Relaxed surfaces of GaHf3N2 (P63/mmc)

Miller indices refer to the conventional cell with roughly a = 3.2 Å, c = 19.3 Å. A slab's termination, or an adsorbate's site, needn't be the most stable one. Unless it was free, the lattice is the bulk crystal's, which may come from another functional.

A (10-10) slab (8 Ga, 24 Hf and 16 N atoms), relaxed in r2SCAN:
48
Lattice="3.1814 0 0 0 19.2799 0 0 0 28.7757" pbc="T T F"
Ga 0 4.82 7.838
Hf 1.591 2.548 8.571
Hf 1.591 7.092 8.571
N 0 1.205 9.27
N 0 8.435 9.27
Ga 1.591 4.82 10.292
Hf 1.591 0.093 10.352
Hf 1.591 9.547 10.352
Hf 0 2.642 11.172
Hf 0 6.998 11.172
N 0 10.949 11.156
N 0 17.97 11.156
N 1.591 1.294 12.106
N 1.591 8.346 12.106
Hf 1.591 12.177 12.083
Hf 1.591 16.743 12.083
Ga 0 14.46 12.83
Ga 0 4.82 12.987
Hf 0 0.029 13.072
Hf 0 9.611 13.072
Hf 1.591 2.63 13.905
Hf 1.591 7.01 13.905
N 1.591 10.986 13.86
N 1.591 17.934 13.86
N 0 1.346 14.916
N 0 8.294 14.916
Hf 0 12.27 14.87
Hf 0 16.65 14.87
Hf 1.591 9.669 15.704
Hf 1.591 19.251 15.704
Ga 1.591 14.46 15.789
Ga 1.591 4.82 15.945
Hf 0 2.537 16.693
Hf 0 7.103 16.693
N 0 10.934 16.67
N 0 17.986 16.67
N 1.591 1.309 17.62
N 1.591 8.331 17.62
Hf 1.591 12.282 17.604
Hf 1.591 16.638 17.604
Hf 0 9.733 18.423
Hf 0 19.187 18.423
Ga 0 14.46 18.484
N 1.591 10.845 19.506
N 1.591 18.075 19.506
Hf 0 12.188 20.205
Hf 0 16.732 20.205
Ga 1.591 14.46 20.938

A (20-21) slab (16 Ga, 48 Hf and 32 N atoms), relaxed in r2SCAN with the first 54 atoms held:
96
Lattice="3.1814 0 0 1.5907 38.6581 0 0 0 29.7294" pbc="T T F"
N 1.591 0.954 11.828
Hf 1.591 28.65 11.966
N 3.181 17.688 12.103
N 1.591 8.007 12.332
Ga 1.591 33.458 12.309
Hf 3.181 21.589 12.382
Hf 1.591 11.908 12.611
Hf 3.181 25.965 12.695
Hf 1.591 38.265 12.653
Hf 1.591 16.284 12.924
Ga 3.181 4.415 12.996
N 3.181 29.866 12.973
N 1.591 20.185 13.202
Hf 3.181 9.223 13.34
N 3.181 36.918 13.477
Ga 3.181 14.03 13.683
N 1.591 27.238 13.706
Hf 1.591 2.161 13.756
Hf 3.181 18.838 14.027
Hf 1.591 31.139 13.985
Hf 1.591 6.538 14.069
N 1.591 10.439 14.347
Hf 1.591 35.515 14.298
Ga 3.181 23.646 14.37
N 3.181 0.758 14.576
Hf 3.181 28.454 14.714
N 1.591 17.491 14.851
N 3.181 7.81 15.08
Hf 1.591 21.392 15.13
Ga 3.181 33.261 15.057
Hf 3.181 11.711 15.359
Hf 1.591 25.769 15.443
Hf 3.181 38.069 15.401
Ga 1.591 4.219 15.744
Hf 3.181 16.088 15.672
N 1.591 29.67 15.721
N 3.181 19.989 15.95
Hf 1.591 9.026 16.088
N 1.591 36.722 16.225
Ga 1.591 13.834 16.431
Hf 3.181 1.965 16.504
N 3.181 27.041 16.454
Hf 3.181 30.942 16.733
Hf 3.181 6.341 16.817
Hf 1.591 18.642 16.775
Hf 3.181 35.319 17.046
N 3.181 10.242 17.096
Ga 1.591 23.45 17.118
N 1.591 0.562 17.325
Hf 1.591 28.257 17.462
N 3.181 17.295 17.599
N 1.591 7.614 17.828
Ga 1.591 33.065 17.806
Hf 3.181 21.196 17.878
Ga 3.181 4.801 7.859
Hf 1.591 2.476 8.402
Hf 1.591 7.022 8.732
N 3.181 1.084 8.99
Ga 3.181 24.025 9.235
N 3.182 8.318 9.526
Hf 1.591 21.704 9.778
Hf 3.181 38.539 9.977
Hf 1.591 26.245 10.101
Ga 1.591 4.615 10.305
N 3.181 20.306 10.375
Hf 1.591 9.371 10.672
N 1.59 37.068 10.671
N 3.181 27.562 10.866
Hf 3.181 2.361 11.004
Hf 3.181 6.743 11.314
Hf 1.591 19.107 11.361
N 3.182 10.724 11.576
Hf 3.181 35.827 11.566
Ga 1.59 23.843 11.667
Hf 1.591 11.528 18.11
Hf 1.591 37.803 18.066
Hf 3.181 25.646 18.165
Hf 1.59 15.899 18.425
N 3.181 29.471 18.458
N 1.591 19.875 18.735
Hf 3.181 8.917 18.764
Ga 3.181 13.654 19.131
N 3.181 36.613 19.052
N 1.59 26.775 19.223
Hf 3.182 18.408 19.436
Hf 1.59 30.771 19.519
Hf 1.59 35.224 19.654
N 1.591 9.965 19.91
Hf 3.181 28.117 20.12
N 1.591 17.203 20.421
Ga 3.181 33.007 20.425
Hf 3.182 11.265 20.699
Hf 3.181 15.807 21.024
N 1.591 29.156 21.285
Ga 1.591 13.486 21.573
Hf 3.181 30.429 22.005

A (10-11) slab (8 Ga, 24 Hf and 16 N atoms), relaxed in r2SCAN with the first 24 atoms held:
48
Lattice="3.1814 0 0 1.5907 19.4758 0 0 0 28.7814" pbc="T T F"
N 3.181 10.295 12
Hf 1.591 18.696 12.273
N 1.591 7.622 12.546
Ga 3.181 3.992 12.955
N 3.181 17.294 13
Hf 1.591 11.493 13.099
Hf 1.591 1.69 13.554
Hf 3.181 8.763 13.637
Hf 1.591 15.837 13.72
Hf 1.591 6.034 14.174
N 3.181 0.233 14.273
Ga 3.181 13.535 14.319
N 1.591 9.905 14.728
Hf 3.181 18.306 15
N 3.181 7.232 15.273
Ga 1.591 3.602 15.682
N 1.591 16.905 15.728
Hf 3.181 11.104 15.827
Hf 3.181 1.301 16.281
Hf 1.591 8.374 16.364
Hf 3.181 15.447 16.447
Hf 3.181 5.644 16.902
Ga 1.591 13.145 17.046
N 3.181 19.319 17
Ga 3.181 4.726 7.85
Hf 1.591 2.372 8.23
N 3.181 0.944 8.725
Hf 1.591 6.874 8.878
Hf 3.181 19.154 9.627
N 3.181 8.11 9.763
N 1.591 17.635 10.216
Ga 1.591 4.375 10.273
Hf 3.181 2.082 10.822
Hf 1.591 9.082 10.974
Hf 3.181 16.336 11.019
Hf 3.181 6.42 11.44
N 1.591 0.63 11.549
Ga 1.591 13.922 11.619
N 3.181 9.5 17.444
Hf 1.591 17.852 17.64
N 1.591 6.741 18.013
N 3.181 16.594 18.54
Hf 1.591 10.723 18.591
Hf 3.181 8.019 18.997
Hf 1.591 15.167 19.043
Ga 3.181 12.895 19.652
N 1.591 8.98 20.232
Hf 3.181 10.198 21.044

A (10-12) slab (8 Ga, 24 Hf and 16 N atoms), relaxed in r2SCAN:
48
Lattice="3.1814 0 0 0 20.0519 0 0 0 27.9227" pbc="T T F"
Hf 1.591 6.436 7.721
Ga 1.591 3.668 8.743
N 0 7.53 8.67
Hf 0 1.362 9.073
N 1.591 19.941 9.385
Hf 1.591 8.314 10.017
Hf 0 5.646 10.125
Hf 0 18.569 10.101
N 1.591 16.992 10.482
Hf 0 15.596 11.09
N 0 9.421 11.161
Ga 0 3.125 11.341
N 1.591 6.704 11.416
Ga 1.591 13.144 11.384
Hf 1.591 0.782 11.604
N 0 19.261 12.094
Hf 1.591 10.442 12.265
Hf 0 7.681 12.668
Hf 1.591 17.777 12.697
Hf 1.591 4.972 12.847
N 0 16.263 13.118
N 1.591 8.816 13.771
Ga 0 12.37 13.841
Hf 1.591 14.774 13.756
Ga 1.591 2.382 14.082
N 0 5.936 14.152
Hf 0 20.03 14.167
N 1.591 18.541 14.805
Hf 0 9.78 15.076
Hf 0 17.027 15.226
Hf 1.591 7.071 15.255
Hf 0 4.31 15.658
N 1.591 15.543 15.828
Hf 0 13.97 16.318
Ga 0 1.608 16.539
N 0 8.048 16.507
Ga 1.591 11.627 16.582
N 1.591 5.331 16.762
Hf 1.591 19.208 16.832
N 0 17.812 17.441
Hf 1.591 9.106 17.797
Hf 1.591 16.235 17.822
Hf 0 6.438 17.905
N 0 14.863 18.537
Hf 1.591 13.39 18.85
Ga 0 11.084 19.18
N 1.591 7.222 19.253
Hf 0 8.316 20.201
